Relaxed structures from a DFT study of a neutral C atom on Si's site in clean Si(001)-2×1, with its top layer of P

They can include metastable forms and reference structures, such as a clean host or a free molecule. Learned potentials proposed many of the starting structures, and made any amorphous part.

A slab (CH32P16Si207), relaxed in r2SCAN+rVV10 with the first 64 atoms held:
256
Lattice="15.3748 0 0 0 15.3748 0 0 0 32.5" pbc="T T F"
H 1.133 1.922 6
H 2.711 1.922 6
H 4.977 1.922 6
H 6.554 1.922 6
H 8.82 1.922 6
H 10.398 1.922 6
H 12.664 1.922 6
H 14.242 1.922 6
H 1.133 5.766 6
H 2.711 5.766 6
H 4.977 5.766 6
H 6.554 5.766 6
H 8.82 5.766 6
H 10.398 5.766 6
H 12.664 5.766 6
H 14.242 5.766 6
H 1.133 9.609 6
H 2.711 9.609 6
H 4.977 9.609 6
H 6.554 9.609 6
H 8.82 9.609 6
H 10.398 9.609 6
H 12.664 9.609 6
H 14.242 9.609 6
H 1.133 13.453 6
H 2.711 13.453 6
H 4.977 13.453 6
H 6.554 13.453 6
H 8.82 13.453 6
H 10.398 13.453 6
H 12.664 13.453 6
H 14.242 13.453 6
Si 0 1.922 6.968
Si 3.844 1.922 6.968
Si 7.687 1.922 6.968
Si 11.531 1.922 6.968
Si 0 5.766 6.968
Si 3.844 5.766 6.968
Si 7.687 5.766 6.968
Si 11.531 5.766 6.968
Si 0 9.609 6.968
Si 3.844 9.609 6.968
Si 7.687 9.609 6.968
Si 11.531 9.609 6.968
Si 0 13.453 6.968
Si 3.844 13.453 6.968
Si 7.687 13.453 6.968
Si 11.531 13.453 6.968
Si 0 0 8.327
Si 3.844 0 8.327
Si 7.687 0 8.327
Si 11.531 0 8.327
Si 0 3.844 8.327
Si 3.844 3.844 8.327
Si 7.687 3.844 8.327
Si 11.531 3.844 8.327
Si 0 7.687 8.327
Si 3.844 7.687 8.327
Si 7.687 7.687 8.327
Si 11.531 7.687 8.327
Si 0 11.531 8.327
Si 3.844 11.531 8.327
Si 7.687 11.531 8.327
Si 11.531 11.531 8.327
Si 1.921 -0.001 9.679
Si 5.765 0 9.69
Si 9.61 -0.001 9.679
Si 13.454 0 9.69
Si 1.921 3.844 9.679
Si 5.765 3.844 9.689
Si 9.61 3.844 9.679
Si 13.453 3.844 9.689
Si 1.921 7.687 9.679
Si 5.765 7.688 9.689
Si 9.61 7.687 9.679
Si 13.453 7.687 9.689
Si 1.921 11.532 9.679
Si 5.765 11.532 9.69
Si 9.61 11.532 9.679
Si 13.454 11.532 9.69
Si 1.92 1.922 11.032
Si 9.611 1.922 11.032
Si 1.92 5.766 11.033
Si 9.611 5.766 11.033
Si 1.92 9.61 11.032
Si 9.611 9.61 11.032
Si 1.917 13.453 11.036
Si 9.612 13.453 11.035
Si 5.765 1.921 11.052
Si 13.454 1.922 11.051
Si 5.765 5.766 11.052
Si 13.454 5.766 11.052
Si 5.765 9.61 11.052
Si 13.454 9.609 11.051
Si 5.765 13.453 11.053
Si 13.457 13.453 11.054
Si 0.01 1.922 12.402
Si 3.83 1.922 12.399
Si 7.7 1.921 12.399
Si 11.522 1.922 12.4
Si 0.01 5.765 12.404
Si 3.831 5.766 12.4
Si 7.7 5.765 12.4
Si 11.522 5.766 12.401
Si 0.01 9.609 12.402
Si 3.83 9.61 12.399
Si 7.7 9.61 12.399
Si 11.522 9.609 12.4
Si 0.01 13.453 12.413
Si 3.828 13.453 12.4
Si 7.7 13.453 12.401
Si 11.525 13.453 12.402
Si 0.015 0.006 13.77
Si 3.821 0 13.758
Si 7.706 0.001 13.759
Si 11.519 0.001 13.76
Si 0.017 3.842 13.763
Si 3.824 3.843 13.757
Si 7.706 3.843 13.757
Si 11.517 3.843 13.759
Si 0.017 7.689 13.763
Si 3.824 7.688 13.757
Si 7.706 7.688 13.757
Si 11.517 7.688 13.759
Si 0.015 11.525 13.769
Si 3.82 11.531 13.758
Si 7.706 11.53 13.759
Si 11.519 11.531 13.76
Si 5.761 0 15.074
Si 13.45 0.007 15.096
Si 5.765 3.842 15.075
Si 13.453 3.843 15.087
Si 5.765 7.689 15.075
Si 13.453 7.688 15.087
Si 5.761 11.532 15.074
Si 13.451 11.524 15.096
Si 1.921 0.006 15.163
Si 9.615 -0.001 15.151
Si 1.922 3.843 15.157
Si 9.612 3.843 15.151
Si 1.922 7.688 15.157
Si 9.612 7.688 15.151
Si 1.921 11.525 15.163
Si 9.615 11.532 15.151
Si 5.762 1.92 16.417
Si 13.448 1.931 16.447
Si 5.765 5.766 16.414
Si 13.456 5.765 16.428
Si 5.762 9.611 16.417
Si 13.448 9.6 16.447
Si 5.758 13.453 16.415
Si 13.45 13.453 16.431
Si 1.927 1.929 16.542
Si 9.618 1.92 16.524
Si 1.923 5.766 16.529
Si 9.613 5.765 16.523
Si 1.927 9.602 16.542
Si 9.618 9.611 16.524
Si 1.912 13.453 16.529
Si 9.612 13.453 16.526
Si 3.91 1.934 17.847
Si 7.636 1.909 17.812
Si 3.903 5.765 17.83
Si 7.632 5.766 17.819
Si 11.587 5.765 17.834
Si 15.324 5.766 17.839
Si 3.91 9.597 17.847
Si 7.636 9.622 17.811
Si 3.89 13.453 17.824
Si 7.628 13.453 17.819
Si 11.585 13.453 17.842
Si 15.313 13.453 17.845
Si 11.576 1.934 17.86
Si 15.324 1.929 17.851
Si 11.576 9.597 17.86
Si 15.324 9.602 17.85
Si 11.604 0 19.205
Si 15.287 0.003 19.205
Si 7.616 3.829 19.157
Si 3.947 3.864 19.21
Si 11.599 3.868 19.22
Si 15.31 3.854 19.21
Si 3.946 7.667 19.209
Si 7.616 7.702 19.157
Si 11.599 7.663 19.22
Si 15.31 7.677 19.21
Si 3.913 11.534 19.185
Si 7.602 11.537 19.179
Si 11.605 11.531 19.205
Si 15.288 11.528 19.205
Si 3.913 15.372 19.184
Si 7.601 15.369 19.178
Si 1.918 0.002 20.392
Si 1.945 3.856 20.404
Si 9.58 3.874 20.4
Si 1.945 7.675 20.404
Si 9.58 7.657 20.399
Si 1.918 11.53 20.392
Si 9.594 11.54 20.386
Si 9.594 15.366 20.386
Si 13.444 0.006 20.727
Si 5.818 3.861 20.709
Si 13.458 3.851 20.717
Si 5.817 7.671 20.709
Si 13.458 7.68 20.717
Si 5.756 11.54 20.688
Si 13.445 11.525 20.726
Si 5.756 15.366 20.688
Si 9.579 1.928 21.641
Si 9.579 9.603 21.641
Si 1.922 1.925 21.676
Si 2.034 5.766 21.707
Si 9.417 5.766 21.745
Si 1.922 9.606 21.676
Si 1.912 13.453 21.675
Si 9.584 13.453 21.685
Si 5.746 1.917 22.087
Si 13.441 1.937 22.144
Si 6.107 5.766 22.146
Si 13.467 5.765 22.14
Si 5.746 9.614 22.087
Si 13.441 9.594 22.144
Si 5.752 13.453 22.117
Si 13.441 13.453 22.142
C 7.949 5.768 22.968
Si 3.631 1.92 23.233
Si 7.864 1.987 23.181
Si 11.264 1.952 23.221
Si 0.284 5.766 23.247
Si 3.809 5.766 23.244
Si 11.253 5.765 23.203
Si 7.864 9.543 23.181
Si 3.631 9.611 23.233
Si 11.264 9.578 23.221
Si 0.215 13.453 23.247
Si 3.617 13.453 23.236
Si 7.879 13.453 23.247
Si 11.288 13.453 23.246
Si 0.227 1.934 23.251
Si 0.227 9.598 23.25
P 8.304 4.182 24.213
P 8.302 7.348 24.211
P 10.577 3.901 24.431
P 10.577 7.629 24.433
P 0.779 0.003 24.516
P 3.077 0 24.51
P 10.719 0.027 24.496
P 8.432 0.052 24.502
P 0.831 3.85 24.524
P 3.136 3.841 24.509
P 0.83 7.682 24.523
P 3.135 7.69 24.509
P 0.779 11.528 24.515
P 3.077 11.532 24.509
P 8.432 11.478 24.502
P 10.719 11.504 24.497

A slab (CH32P16Si207), relaxed in r2SCAN+rVV10 with the first 64 atoms held:
256
Lattice="15.3748 0 0 0 15.3748 0 0 0 32.5" pbc="T T F"
H 1.133 1.922 6
H 2.711 1.922 6
H 4.977 1.922 6
H 6.554 1.922 6
H 8.82 1.922 6
H 10.398 1.922 6
H 12.664 1.922 6
H 14.242 1.922 6
H 1.133 5.766 6
H 2.711 5.766 6
H 4.977 5.766 6
H 6.554 5.766 6
H 8.82 5.766 6
H 10.398 5.766 6
H 12.664 5.766 6
H 14.242 5.766 6
H 1.133 9.609 6
H 2.711 9.609 6
H 4.977 9.609 6
H 6.554 9.609 6
H 8.82 9.609 6
H 10.398 9.609 6
H 12.664 9.609 6
H 14.242 9.609 6
H 1.133 13.453 6
H 2.711 13.453 6
H 4.977 13.453 6
H 6.554 13.453 6
H 8.82 13.453 6
H 10.398 13.453 6
H 12.664 13.453 6
H 14.242 13.453 6
Si 0 1.922 6.968
Si 3.844 1.922 6.968
Si 7.687 1.922 6.968
Si 11.531 1.922 6.968
Si 0 5.766 6.968
Si 3.844 5.766 6.968
Si 7.687 5.766 6.968
Si 11.531 5.766 6.968
Si 0 9.609 6.968
Si 3.844 9.609 6.968
Si 7.687 9.609 6.968
Si 11.531 9.609 6.968
Si 0 13.453 6.968
Si 3.844 13.453 6.968
Si 7.687 13.453 6.968
Si 11.531 13.453 6.968
Si 0 0 8.327
Si 3.844 0 8.327
Si 7.687 0 8.327
Si 11.531 0 8.327
Si 0 3.844 8.327
Si 3.844 3.844 8.327
Si 7.687 3.844 8.327
Si 11.531 3.844 8.327
Si 0 7.687 8.327
Si 3.844 7.687 8.327
Si 7.687 7.687 8.327
Si 11.531 7.687 8.327
Si 0 11.531 8.327
Si 3.844 11.531 8.327
Si 7.687 11.531 8.327
Si 11.531 11.531 8.327
Si 1.922 -0.001 9.679
Si 5.766 -0.001 9.69
Si 9.609 -0.001 9.679
Si 1.922 3.843 9.678
Si 5.766 3.843 9.689
Si 9.609 3.843 9.678
Si 13.453 3.843 9.689
Si 1.922 7.688 9.678
Si 5.766 7.688 9.689
Si 9.609 7.688 9.678
Si 13.453 7.688 9.689
Si 1.922 11.532 9.679
Si 5.766 11.532 9.69
Si 9.609 11.532 9.679
Si 13.453 11.534 9.692
Si 13.453 15.372 9.692
Si 1.922 1.921 11.031
Si 9.61 1.921 11.031
Si 1.921 5.766 11.031
Si 9.61 5.766 11.031
Si 1.922 9.61 11.031
Si 9.61 9.61 11.031
Si 1.922 13.453 11.034
Si 9.609 13.453 11.034
Si 5.766 1.921 11.052
Si 13.453 1.92 11.051
Si 5.766 5.766 11.052
Si 13.453 5.766 11.052
Si 5.766 9.61 11.052
Si 13.453 9.611 11.051
Si 5.766 13.453 11.057
Si 13.453 13.453 11.063
Si 0.012 1.92 12.399
Si 3.831 1.922 12.399
Si 7.7 1.921 12.399
Si 11.519 1.921 12.399
Si 0.012 5.766 12.4
Si 3.831 5.766 12.399
Si 7.7 5.766 12.399
Si 11.519 5.766 12.4
Si 0.012 9.611 12.399
Si 3.831 9.61 12.399
Si 7.7 9.61 12.399
Si 11.519 9.611 12.399
Si 0.018 13.453 12.41
Si 3.831 13.453 12.405
Si 7.701 13.453 12.405
Si 11.513 13.453 12.41
Si 0.024 0.005 13.766
Si 3.824 0.003 13.762
Si 7.707 0.003 13.762
Si 11.508 0.005 13.766
Si 0.018 3.842 13.756
Si 3.824 3.843 13.757
Si 7.707 3.843 13.757
Si 11.513 3.842 13.756
Si 0.018 7.689 13.756
Si 3.824 7.688 13.757
Si 7.707 7.688 13.757
Si 11.513 7.69 13.756
Si 0.024 11.526 13.766
Si 3.824 11.528 13.762
Si 7.707 11.528 13.762
Si 11.508 11.526 13.766
Si 5.766 0.004 15.079
Si 13.453 0 15.079
Si 5.766 3.844 15.074
Si 13.453 3.842 15.076
Si 5.766 7.687 15.074
Si 13.453 7.689 15.076
Si 5.766 11.527 15.079
Si 13.453 11.531 15.079
Si 1.927 0.011 15.17
Si 9.604 0.011 15.17
Si 1.92 3.842 15.153
Si 9.611 3.842 15.153
Si 1.92 7.689 15.153
Si 9.611 7.689 15.153
Si 1.927 11.521 15.17
Si 9.604 11.52 15.17
Si 5.766 1.927 16.423
Si 13.453 1.921 16.42
Si 5.766 5.766 16.414
Si 13.453 5.766 16.415
Si 5.766 9.604 16.423
Si 13.453 9.61 16.42
Si 5.766 13.453 16.412
Si 13.453 13.453 16.422
Si 1.914 5.766 16.519
Si 9.617 5.766 16.519
Si 1.917 13.453 16.53
Si 9.614 13.453 16.53
Si 1.933 1.938 16.551
Si 9.598 1.938 16.551
Si 1.933 9.593 16.551
Si 9.598 9.593 16.551
Si 11.592 1.923 17.836
Si 15.314 1.923 17.836
Si 3.892 5.766 17.815
Si 7.639 5.766 17.815
Si 11.592 5.765 17.829
Si 15.314 5.766 17.829
Si 11.592 9.608 17.836
Si 15.314 9.609 17.836
Si 3.9 13.453 17.82
Si 7.631 13.453 17.82
Si 11.593 13.453 17.839
Si 15.313 13.453 17.839
Si 3.923 1.948 17.859
Si 7.608 1.948 17.859
Si 3.923 9.583 17.859
Si 7.608 9.583 17.859
Si 3.924 0 19.176
Si 7.607 0 19.176
Si 11.618 0.002 19.198
Si 15.288 0.002 19.198
Si 11.621 3.846 19.19
Si 15.285 3.846 19.19
Si 3.957 3.89 19.222
Si 7.574 3.89 19.222
Si 3.957 7.641 19.222
Si 7.574 7.641 19.222
Si 11.621 7.685 19.19
Si 15.285 7.685 19.19
Si 3.924 11.531 19.176
Si 7.607 11.531 19.176
Si 11.618 11.529 19.199
Si 15.288 11.529 19.198
Si 1.925 3.84 20.355
Si 9.607 3.841 20.355
Si 1.924 7.691 20.355
Si 9.607 7.691 20.355
Si 1.925 11.535 20.374
Si 9.606 11.535 20.374
Si 1.925 15.371 20.374
Si 9.607 15.371 20.374
Si 5.766 0.03 20.675
Si 13.453 0.009 20.73
Si 13.453 3.852 20.723
Si 13.453 7.679 20.723
Si 5.766 11.501 20.675
Si 13.453 11.522 20.73
Si 5.766 4.092 20.819
Si 5.766 7.439 20.82
Si 1.937 1.922 21.646
Si 9.594 1.922 21.646
Si 1.998 5.765 21.618
Si 9.533 5.766 21.618
Si 1.937 9.609 21.646
Si 9.594 9.609 21.646
Si 1.925 13.453 21.663
Si 9.606 13.453 21.663
C 5.766 5.765 21.971
Si 5.766 1.995 22.069
Si 5.766 9.536 22.069
Si 5.766 13.453 22.098
Si 13.453 13.453 22.143
Si 13.453 1.941 22.155
Si 13.453 5.766 22.158
Si 13.453 9.59 22.155
Si 3.936 5.765 22.932
Si 7.595 5.766 22.932
Si 0.264 1.942 23.239
Si 3.663 1.908 23.188
Si 7.868 1.908 23.188
Si 11.268 1.943 23.24
Si 0.321 5.766 23.226
Si 11.211 5.765 23.226
Si 0.264 9.589 23.24
Si 3.663 9.623 23.188
Si 7.868 9.623 23.188
Si 11.267 9.589 23.239
Si 0.234 13.454 23.241
Si 3.636 13.452 23.22
Si 7.895 13.453 23.22
Si 11.297 13.452 23.241
P 3.278 3.893 24.354
P 8.254 3.894 24.355
P 3.277 7.638 24.355
P 8.253 7.638 24.354
P 0.807 0.009 24.506
P 3.104 0.004 24.489
P 8.426 0.005 24.489
P 10.723 0.009 24.506
P 0.964 3.868 24.477
P 10.568 3.868 24.476
P 0.963 7.663 24.477
P 10.567 7.663 24.477
P 0.808 11.523 24.506
P 3.105 11.527 24.489
P 8.427 11.527 24.49
P 10.724 11.522 24.506

A slab (CH32P16Si207), relaxed in r2SCAN+rVV10 with the first 64 atoms held:
256
Lattice="15.3748 0 0 0 15.3748 0 0 0 32.5" pbc="T T F"
H 1.133 1.922 6
H 2.711 1.922 6
H 4.977 1.922 6
H 6.554 1.922 6
H 8.82 1.922 6
H 10.398 1.922 6
H 12.664 1.922 6
H 14.242 1.922 6
H 1.133 5.766 6
H 2.711 5.766 6
H 4.977 5.766 6
H 6.554 5.766 6
H 8.82 5.766 6
H 10.398 5.766 6
H 12.664 5.766 6
H 14.242 5.766 6
H 1.133 9.609 6
H 2.711 9.609 6
H 4.977 9.609 6
H 6.554 9.609 6
H 8.82 9.609 6
H 10.398 9.609 6
H 12.664 9.609 6
H 14.242 9.609 6
H 1.133 13.453 6
H 2.711 13.453 6
H 4.977 13.453 6
H 6.554 13.453 6
H 8.82 13.453 6
H 10.398 13.453 6
H 12.664 13.453 6
H 14.242 13.453 6
Si 0 1.922 6.968
Si 3.844 1.922 6.968
Si 7.687 1.922 6.968
Si 11.531 1.922 6.968
Si 0 5.766 6.968
Si 3.844 5.766 6.968
Si 7.687 5.766 6.968
Si 11.531 5.766 6.968
Si 0 9.609 6.968
Si 3.844 9.609 6.968
Si 7.687 9.609 6.968
Si 11.531 9.609 6.968
Si 0 13.453 6.968
Si 3.844 13.453 6.968
Si 7.687 13.453 6.968
Si 11.531 13.453 6.968
Si 0 0 8.327
Si 3.844 0 8.327
Si 7.687 0 8.327
Si 11.531 0 8.327
Si 0 3.844 8.327
Si 3.844 3.844 8.327
Si 7.687 3.844 8.327
Si 11.531 3.844 8.327
Si 0 7.687 8.327
Si 3.844 7.687 8.327
Si 7.687 7.687 8.327
Si 11.531 7.687 8.327
Si 0 11.531 8.327
Si 3.844 11.531 8.327
Si 7.687 11.531 8.327
Si 11.531 11.531 8.327
Si 5.766 -0.001 9.689
Si 9.609 -0.001 9.679
Si 13.453 -0.001 9.689
Si 1.922 3.843 9.68
Si 5.766 3.843 9.688
Si 9.609 3.843 9.678
Si 13.453 3.843 9.688
Si 1.922 7.688 9.68
Si 5.766 7.688 9.688
Si 9.609 7.688 9.678
Si 13.453 7.688 9.688
Si 1.922 11.536 9.683
Si 5.766 11.532 9.689
Si 9.609 11.532 9.679
Si 13.453 11.532 9.689
Si 1.922 15.37 9.683
Si 1.922 1.919 11.033
Si 5.767 1.921 11.05
Si 9.609 1.921 11.031
Si 13.452 1.921 11.05
Si 1.922 5.766 11.034
Si 5.766 5.766 11.05
Si 9.609 5.766 11.031
Si 13.452 5.766 11.05
Si 1.922 9.612 11.033
Si 5.767 9.61 11.05
Si 9.609 9.61 11.031
Si 13.452 9.61 11.05
Si 9.609 13.453 11.036
Si 1.922 13.453 11.05
Si 5.767 13.453 11.053
Si 13.451 13.453 11.053
Si 0.009 1.92 12.398
Si 3.834 1.92 12.398
Si 7.699 1.921 12.399
Si 11.519 1.922 12.399
Si 0.009 5.765 12.4
Si 3.835 5.766 12.4
Si 7.699 5.766 12.398
Si 11.519 5.766 12.398
Si 0.009 9.611 12.398
Si 3.834 9.611 12.398
Si 7.699 9.609 12.399
Si 11.519 9.61 12.399
Si 0.001 13.453 12.414
Si 3.843 13.453 12.414
Si 7.698 13.453 12.405
Si 11.52 13.453 12.405
Si 0.006 0.006 13.769
Si 3.838 0.007 13.769
Si 7.706 0.003 13.762
Si 11.513 0.003 13.762
Si 0.014 3.841 13.755
Si 3.829 3.841 13.755
Si 7.706 3.843 13.756
Si 11.513 3.844 13.756
Si 0.014 7.69 13.755
Si 3.829 7.69 13.755
Si 7.706 7.688 13.756
Si 11.512 7.688 13.756
Si 0.006 11.524 13.769
Si 3.838 11.525 13.769
Si 7.706 11.528 13.762
Si 11.513 11.528 13.762
Si 1.922 -0.001 15.146
Si 5.779 0.015 15.1
Si 13.439 0.015 15.1
Si 1.922 3.841 15.143
Si 5.768 3.842 15.078
Si 13.45 3.842 15.078
Si 1.922 7.69 15.143
Si 5.768 7.689 15.078
Si 13.45 7.689 15.079
Si 1.922 11.532 15.146
Si 5.779 11.516 15.1
Si 13.44 11.516 15.1
Si 9.609 0.003 15.156
Si 9.609 3.845 15.151
Si 9.609 7.686 15.151
Si 9.609 11.528 15.156
Si 5.763 5.766 16.413
Si 13.456 5.766 16.413
Si 5.77 13.453 16.423
Si 13.449 13.453 16.423
Si 1.922 1.919 16.514
Si 5.79 1.943 16.454
Si 9.609 1.927 16.53
Si 13.428 1.943 16.454
Si 1.922 5.766 16.509
Si 9.609 5.766 16.524
Si 1.922 9.612 16.514
Si 5.79 9.588 16.454
Si 9.609 9.604 16.53
Si 13.428 9.588 16.454
Si 1.922 13.453 16.52
Si 9.609 13.453 16.524
Si 3.895 1.921 17.824
Si 15.324 1.921 17.824
Si 3.893 5.765 17.816
Si 7.626 5.766 17.822
Si 11.592 5.765 17.822
Si 15.326 5.766 17.816
Si 3.895 9.61 17.824
Si 15.324 9.61 17.824
Si 3.898 13.453 17.826
Si 7.636 13.453 17.831
Si 11.583 13.453 17.831
Si 15.321 13.453 17.826
Si 7.668 1.956 17.877
Si 11.551 1.955 17.877
Si 7.668 9.576 17.877
Si 11.551 9.576 17.877
Si 3.921 0 19.183
Si 7.613 0.003 19.188
Si 11.606 0.003 19.188
Si 15.297 0 19.183
Si 3.911 3.844 19.171
Si 15.307 3.844 19.171
Si 7.661 3.899 19.245
Si 11.558 3.899 19.245
Si 7.661 7.632 19.245
Si 11.558 7.632 19.245
Si 3.912 7.687 19.171
Si 15.307 7.687 19.171
Si 3.921 11.531 19.183
Si 7.613 11.528 19.188
Si 11.606 11.528 19.188
Si 15.297 11.531 19.183
Si 1.922 0 20.38
Si 9.609 0.039 20.382
Si 1.922 3.848 20.382
Si 1.922 7.683 20.382
Si 1.922 11.531 20.38
Si 9.609 11.492 20.382
Si 9.609 4.141 20.563
Si 9.609 7.391 20.563
Si 5.764 0.001 20.695
Si 13.454 0.002 20.695
Si 5.755 3.843 20.667
Si 13.463 3.843 20.667
Si 5.755 7.688 20.667
Si 13.463 7.688 20.667
Si 5.764 11.53 20.695
Si 13.455 11.53 20.695
Si 9.609 2.021 21.62
Si 9.609 9.51 21.62
Si 1.922 1.923 21.662
Si 1.922 5.766 21.674
C 9.609 5.766 21.659
Si 1.922 9.608 21.662
Si 1.922 13.453 21.664
Si 9.609 13.453 21.658
Si 5.761 1.93 22.1
Si 13.457 1.93 22.1
Si 5.817 5.765 22.051
Si 13.402 5.766 22.051
Si 5.761 9.601 22.1
Si 13.457 9.601 22.1
Si 5.763 13.453 22.113
Si 13.456 13.453 22.113
Si 8.121 5.765 22.929
Si 11.097 5.766 22.928
Si 0.219 1.925 23.227
Si 3.625 1.926 23.227
Si 7.915 1.93 23.179
Si 11.303 1.931 23.178
Si 0.185 5.766 23.223
Si 3.659 5.765 23.223
Si 0.219 9.606 23.227
Si 3.625 9.606 23.227
Si 7.915 9.6 23.179
Si 11.304 9.601 23.178
Si 0.221 13.454 23.23
Si 3.623 13.452 23.23
Si 7.906 13.453 23.219
Si 11.313 13.453 23.219
P 8.476 3.923 24.342
P 10.744 3.924 24.342
P 8.475 7.607 24.342
P 10.743 7.608 24.342
P 0.772 0.002 24.501
P 3.071 0.002 24.501
P 8.463 0.021 24.472
P 10.755 0.021 24.472
P 0.77 3.847 24.499
P 3.074 3.847 24.498
P 0.77 7.684 24.498
P 3.074 7.684 24.499
P 0.773 11.529 24.501
P 3.072 11.529 24.501
P 8.463 11.51 24.472
P 10.756 11.51 24.472
